Relaxed structures: Fm-3m Au(111) on P212121 As2O5(101)

12 cells of Au(111) on 1 of As2O5(101), with [01-1] along [010]; the film is strained by −2.5% and −2.8% in the plane and +3.6% along its normal. The learned potential PET-MAD placed the film on the substrate, for up to three pairs of terminations. DFT then relaxed up to 6 Å on each side of the interface, with the rest of the substrate held and the rest of the film rigid, and the same atoms of each slab alone.

The interface (As40Au60O100), relaxed in r2SCAN+rVV10:
200
Lattice="8.477 0 0 0 9.8183 0 0 0 46.08" pbc="T T F"
As 1.404 9.415 6.79
O 1.813 1.319 7.106
O 5.272 8.39 7.13
O 7.635 3.137 7.212
O 4.232 0.938 7.877
O 2.526 8.623 7.924
O 8.443 9.268 7.872
O 1.896 3.56 8.129
As 2.942 2.106 8.224
O 6.393 6.059 8.195
As 4.225 9.027 8.157
O 4.34 3.249 8.254
O 4.961 5.98 8.305
As 0.158 3.443 8.419
O 0.06 4.979 9.209
As 4.604 4.565 9.31
As 8.228 8.951 9.534
O 0.106 2.148 9.604
O 2.72 1.589 9.838
O 4.175 8.697 9.85
O 6.617 9.401 9.774
As 7.144 5.91 9.891
O 8.396 7.29 9.856
O 6.1 4.337 10.042
O 3.306 4.872 10.317
O 0.942 9.674 10.475
O 5.849 6.895 10.643
As 1.25 1.683 10.902
As 5.539 8.612 11.063
O 1.542 3.382 11.439
O 5.129 0.58 11.485
O 7.606 5.354 11.557
O 4.192 2.954 11.88
O 8.257 1.602 11.971
As 2.944 4.275 12.103
O 2.308 0.93 12.209
O 1.901 5.788 12.162
O 6.918 8.707 12.222
O 4.268 8.068 12.276
As 3.958 1.348 12.408
O 4.421 5.242 12.645
As 0.28 5.743 12.683
As 4.519 6.768 13.36
O 0.182 7.269 13.398
As 8.197 1.344 13.636
O 0.039 4.415 13.733
O 2.683 3.81 13.82
O 6.565 1.788 13.875
O 6.151 6.72 13.862
As 7.186 8.237 13.944
O 4.056 1.098 14.074
O 8.438 9.553 14.159
O 0.924 2.098 14.538
O 3.315 7.101 14.487
O 5.794 9.145 14.614
As 1.291 3.865 14.947
As 5.529 1.015 15.182
O 1.555 5.554 15.515
O 5.162 2.783 15.592
O 7.553 7.598 15.642
O 4.2 5.146 15.971
O 8.294 3.783 16.055
As 2.948 6.462 16.186
O 6.922 1.07 16.31
O 2.326 3.093 16.255
O 1.912 7.979 16.268
O 4.277 0.465 16.397
As 3.958 3.537 16.494
O 4.421 7.43 16.732
As 0.28 7.931 16.769
As 4.519 8.956 17.447
O 0.182 9.457 17.484
As 8.197 3.532 17.722
O 0.039 6.603 17.819
O 2.683 5.998 17.906
O 6.151 8.909 17.948
As 7.186 0.607 18.03
O 6.565 3.976 17.961
O 8.438 1.923 18.245
O 4.056 3.286 18.16
O 0.924 4.286 18.624
O 3.315 9.289 18.573
O 5.794 1.515 18.701
As 1.291 6.053 19.033
As 5.529 3.203 19.269
O 1.555 7.742 19.601
O 5.162 4.971 19.678
O 7.553 9.787 19.728
O 8.294 5.971 20.142
O 4.2 7.334 20.057
O 2.326 5.281 20.341
As 2.948 8.65 20.272
O 1.912 0.348 20.354
O 6.922 3.259 20.396
O 4.277 2.653 20.483
As 3.958 5.725 20.58
O 4.421 9.618 20.818
As 0.28 0.301 20.855
As 4.519 1.326 21.533
O 0.182 1.827 21.57
As 8.17 5.728 21.795
O 0.025 8.804 21.919
O 6.159 1.278 22.011
O 6.515 6.122 21.965
O 2.682 8.104 21.955
As 7.2 2.785 22.113
O 4.016 5.455 22.244
O 8.434 4.128 22.302
O 3.397 1.726 22.714
O 5.788 3.682 22.769
O 0.822 6.513 22.761
As 1.316 8.277 23.099
As 5.492 5.353 23.28
O 1.654 0.139 23.513
O 7.572 2.211 23.838
O 5.223 7.127 23.756
O 4.32 9.518 23.998
O 7.014 5.463 24.285
As 2.999 0.996 24.411
O 2.39 7.462 24.377
O 8.443 8.263 24.366
As 4.001 7.958 24.542
O 1.887 2.455 24.553
O 4.391 4.866 24.632
O 4.444 2.022 25.005
As 0.255 2.288 25.059
As 4.534 3.538 25.738
O 0.231 3.889 25.818
O 2.75 0.232 25.925
As 7.308 4.933 25.862
As 8.422 7.912 26.011
O 6.268 3.482 26.073
O 8.421 1.145 26.198
O 4.158 7.636 26.245
O 6.719 8.333 26.164
O 0.034 6.199 26.306
O 6.059 5.743 26.894
O 3.613 3.866 27.045
As 5.625 7.426 27.18
O 0.807 8.502 27.283
Au 1.758 1.05 27.684
Au 0.062 2.644 29.186
Au 3.972 0.363 29.266
Au 1.371 5.233 29.311
Au 7.05 0.348 29.363
Au 5.653 2.719 29.351
Au 2.831 2.853 29.354
Au 4.228 5.238 29.421
Au 2.72 7.676 29.409
Au 8.415 7.679 29.433
Au 7.083 5.097 29.464
Au 5.545 7.806 29.559
Au 8.43 1.147 31.748
Au 2.728 1.158 31.741
Au 5.565 1.128 31.777
Au 1.342 3.587 31.753
Au 4.173 3.586 31.808
Au 7.016 3.555 31.821
Au 5.592 6.038 31.835
Au 2.752 6.052 31.809
Au 8.428 6.059 31.814
Au 4.138 8.541 31.833
Au 7.02 8.526 31.83
Au 1.348 8.556 31.767
Au 1.337 1.923 34.223
Au 4.162 1.923 34.223
Au 6.988 1.923 34.223
Au 2.749 4.378 34.223
Au 5.575 4.378 34.223
Au 8.401 4.378 34.223
Au 1.337 6.832 34.223
Au 4.162 6.832 34.223
Au 6.988 6.832 34.223
Au 2.749 9.287 34.223
Au 5.575 9.287 34.223
Au 8.401 9.287 34.223
Au 1.338 0.283 36.689
Au 4.164 0.283 36.689
Au 6.989 0.283 36.689
Au 2.751 2.738 36.689
Au 5.577 2.738 36.689
Au 8.402 2.738 36.689
Au 1.338 5.193 36.689
Au 4.164 5.193 36.689
Au 6.989 5.193 36.689
Au 2.751 7.647 36.689
Au 5.577 7.647 36.689
Au 8.402 7.647 36.689
Au 2.753 1.106 39.218
Au 5.578 1.106 39.218
Au 8.404 1.106 39.218
Au 1.34 3.56 39.218
Au 4.165 3.56 39.218
Au 6.991 3.56 39.218
Au 2.753 6.015 39.218
Au 5.578 6.015 39.218
Au 8.404 6.015 39.218
Au 1.34 8.47 39.218
Au 4.165 8.47 39.218
Au 6.991 8.47 39.218

The strained slab of Fm-3m Au(111) alone (Au60), relaxed in r2SCAN+rVV10:
60
Lattice="8.477 0 0 0 9.8183 0 0 0 23.04" pbc="T T F"
Au 1.301 0.459 6.618
Au 4.127 0.459 6.618
Au 6.952 0.459 6.617
Au 2.714 2.914 6.618
Au 5.539 2.914 6.617
Au 8.365 2.914 6.618
Au 1.301 5.368 6.618
Au 4.127 5.368 6.618
Au 6.952 5.368 6.617
Au 2.714 7.823 6.618
Au 5.539 7.823 6.617
Au 8.365 7.823 6.617
Au 2.712 1.252 9.101
Au 5.537 1.253 9.101
Au 8.363 1.252 9.102
Au 1.299 3.707 9.101
Au 4.125 3.707 9.102
Au 6.95 3.707 9.101
Au 2.712 6.162 9.101
Au 5.537 6.162 9.101
Au 8.363 6.162 9.101
Au 1.299 8.616 9.101
Au 4.125 8.616 9.101
Au 6.95 8.616 9.101
Au 1.298 1.996 11.525
Au 4.123 1.996 11.525
Au 6.949 1.996 11.525
Au 2.711 4.451 11.525
Au 5.536 4.451 11.525
Au 8.362 4.451 11.525
Au 1.298 6.905 11.525
Au 4.123 6.905 11.525
Au 6.949 6.905 11.525
Au 2.711 9.36 11.525
Au 5.536 9.36 11.525
Au 8.362 9.36 11.525
Au 1.299 0.357 13.991
Au 4.125 0.357 13.991
Au 6.951 0.357 13.991
Au 2.712 2.811 13.991
Au 5.538 2.811 13.991
Au 8.363 2.811 13.991
Au 1.299 5.266 13.991
Au 4.125 5.266 13.991
Au 6.951 5.266 13.991
Au 2.712 7.721 13.991
Au 5.538 7.721 13.991
Au 8.363 7.721 13.991
Au 2.714 1.179 16.52
Au 5.54 1.179 16.52
Au 8.365 1.179 16.52
Au 1.301 3.634 16.52
Au 4.127 3.634 16.52
Au 6.952 3.634 16.52
Au 2.714 6.088 16.52
Au 5.54 6.088 16.52
Au 8.365 6.088 16.52
Au 1.301 8.543 16.52
Au 4.127 8.543 16.52
Au 6.952 8.543 16.52
